Relaxed surfaces of CoNiSi4 (R-3m)

Miller indices refer to the conventional cell with roughly a = 3.8 Å, c = 18.5 Å. A slab's termination, or an adsorbate's site, needn't be the most stable one. Unless it was free, the lattice is the bulk crystal's, which may come from another functional.

A (0001) slab (2 Co, 2 Ni and 8 Si atoms), relaxed in RPBE with the first 8 atoms held:
12
Lattice="3.8306 0 0 -1.9153 3.3174 0 0 0 24.9431" pbc="T T F"
Si 0 0 5.817
Co 1.915 1.106 6.527
Si 0 2.212 7.227
Si 1.915 1.106 8.809
Ni 0 2.212 9.623
Si 0 0 10.437
Si 0 2.212 12.006
Co 0 0 12.746
Si 1.915 1.106 13.488
Si 0 0 15.071
Ni 1.915 1.106 15.881
Si 0 2.212 16.559

A (0001) slab with H added as an adsorbate (6 Co, 1 H, 6 Ni and 24 Si atoms), relaxed in RPBE with the first 24 atoms held:
37
Lattice="0 6.6348 0 -5.7459 3.3174 0 0 0 24.9431" pbc="T T F"
Si -3.831 2.212 5.885
Si 0 2.212 5.885
Si -1.915 5.529 5.885
Ni -1.915 1.106 6.564
Ni -3.831 4.423 6.564
Ni 0 4.423 6.564
Si 0 0 7.373
Si -1.915 3.317 7.373
Si -3.831 6.635 7.373
Si -1.915 1.106 8.957
Si -3.831 4.423 8.957
Si 0 4.423 8.957
Co 0 0 9.697
Co -1.915 3.317 9.697
Co -3.831 6.635 9.697
Si -3.831 2.212 10.437
Si 0 2.212 10.437
Si -1.915 5.529 10.437
Si 0 0 12.006
Si -1.915 3.317 12.006
Si -3.831 6.635 12.006
Ni -3.831 2.212 12.82
Ni 0 2.212 12.82
Ni -1.915 5.529 12.82
Si -1.916 1.107 13.658
Si -3.83 4.423 13.689
Si -0.001 4.423 13.658
Si -3.837 2.219 15.204
Si -5.72 5.514 15.209
Si -1.925 5.531 15.204
Co -1.923 1.116 15.945
Co -0.013 4.425 15.945
Co -3.83 4.423 16.047
Si -1.874 3.294 16.623
Si -0.043 6.624 16.603
Si -3.843 6.678 16.603
H -3.173 4.044 17.477

A (0001) slab with H added as an adsorbate (6 Co, 1 H, 6 Ni and 24 Si atoms), relaxed in RPBE with the first 24 atoms held:
37
Lattice="0 6.6348 0 -5.7459 3.3174 0 0 0 24.9431" pbc="T T F"
Si 0 0 5.817
Si -1.915 3.317 5.817
Si -3.831 6.635 5.817
Co -1.915 1.106 6.527
Co -3.831 4.423 6.527
Co 0 4.423 6.527
Si -3.831 2.212 7.227
Si 0 2.212 7.227
Si -1.915 5.529 7.227
Si -1.915 1.106 8.809
Si -3.831 4.423 8.809
Si 0 4.423 8.809
Ni -3.831 2.212 9.623
Ni 0 2.212 9.623
Ni -1.915 5.529 9.623
Si 0 0 10.437
Si -1.915 3.317 10.437
Si -3.831 6.635 10.437
Si -3.831 2.212 12.006
Si 0 2.212 12.006
Si -1.915 5.529 12.006
Co 0 0 12.746
Co -1.915 3.317 12.746
Co -3.831 6.635 12.746
Si -1.913 1.107 13.477
Si -3.833 4.425 13.477
Si 0 4.421 13.477
Si 0 0.013 15.088
Si -1.904 3.311 15.088
Si -3.842 6.628 15.088
Ni -3.817 4.416 15.83
Ni 0 4.439 15.83
Ni -1.929 7.733 15.83
Si -3.831 2.212 16.559
Si 0 2.212 16.586
Si -1.915 5.529 16.559
H -0.002 2.213 18.093

A (01-12) slab (3 Co, 3 Ni and 12 Si atoms), relaxed in RPBE:
18
Lattice="3.8306 0 0 0 6.6257 0 0 0 21.8649" pbc="T T F"
Si 1.915 3.347 7.074
Si 0 6.578 7.09
Ni 0 2.198 7.769
Co 1.915 5.519 7.779
Si 1.915 1.081 8.562
Si 0 4.428 8.591
Si 0 2.233 10.124
Si 1.915 5.481 10.087
Ni 1.915 1.098 10.932
Co 0 4.411 10.932
Si 0 6.589 11.741
Si 1.915 3.342 11.778
Si 1.915 1.116 13.303
Si 0 4.394 13.274
Co 1.915 3.303 14.086
Ni 0 6.624 14.096
Si 0 2.244 14.775
Si 1.915 5.475 14.791

A (01-12) slab with H added as an adsorbate (6 Co, 1 H, 6 Ni and 24 Si atoms), relaxed in RPBE with the first 20 atoms held:
37
Lattice="3.8306 6.6257 0 -3.8306 6.6257 0 0 0 21.8649" pbc="T T F"
Si -1.915 3.347 5.824
Si 1.915 3.347 5.824
Si 0 6.578 5.84
Si 0 13.204 5.84
Ni 0 2.198 6.519
Co -1.915 5.519 6.529
Co 1.915 5.519 6.529
Ni 0 8.824 6.519
Si 0 4.428 7.341
Si -1.915 7.706 7.312
Si 1.915 7.706 7.312
Si 0 11.054 7.341
Si -1.915 5.481 8.837
Si 1.915 5.481 8.837
Si 0 2.233 8.874
Si 0 8.859 8.874
Co 0 4.411 9.682
Ni -1.915 7.724 9.682
Ni 1.915 7.724 9.682
Co 0 11.037 9.682
Si -1.915 3.343 10.517
Si 1.915 3.344 10.503
Si 0 6.588 10.471
Si 0.001 13.213 10.465
Si -0.007 4.393 12.016
Si -1.895 7.732 12.009
Si 1.91 7.751 12.037
Si 0.007 11.016 12.025
Ni -0.007 0.014 12.828
Co 1.904 3.299 12.823
Ni 0.006 6.624 12.85
Co 1.906 9.937 12.917
Si 0.037 2.219 13.47
Si -1.931 5.529 13.485
Si 1.918 5.475 13.482
Si -0.041 8.861 13.482
H -1.262 2.93 14.333

A (01-12) slab with H added as an adsorbate (6 Co, 1 H, 6 Ni and 24 Si atoms), relaxed in RPBE with the first 20 atoms held:
37
Lattice="3.8306 6.6257 0 -3.8306 6.6257 0 0 0 21.8649" pbc="T T F"
Si -1.915 3.347 5.824
Si 1.915 3.347 5.824
Si 0 6.578 5.84
Si 0 13.204 5.84
Ni 0 2.198 6.519
Co -1.915 5.519 6.529
Co 1.915 5.519 6.529
Ni 0 8.824 6.519
Si 0 4.428 7.341
Si -1.915 7.706 7.312
Si 1.915 7.706 7.312
Si 0 11.054 7.341
Si -1.915 5.481 8.837
Si 1.915 5.481 8.837
Si 0 2.233 8.874
Si 0 8.859 8.874
Co 0 4.411 9.682
Ni -1.915 7.724 9.682
Ni 1.915 7.724 9.682
Co 0 11.037 9.682
Si -1.914 3.339 10.499
Si 1.914 3.339 10.499
Si 0 6.589 10.487
Si 0 13.216 10.469
Si 0 4.388 12.026
Si -1.909 7.73 12.035
Si 1.909 7.73 12.035
Si 0 11.029 11.985
Co -1.903 9.907 12.819
Co 1.903 9.907 12.819
Ni 0 13.25 12.844
Ni 0 6.598 12.918
Si 0 2.243 13.468
Si -1.955 5.434 13.483
Si 1.955 5.434 13.483
Si 0 8.908 13.504
H 0 7.439 14.329
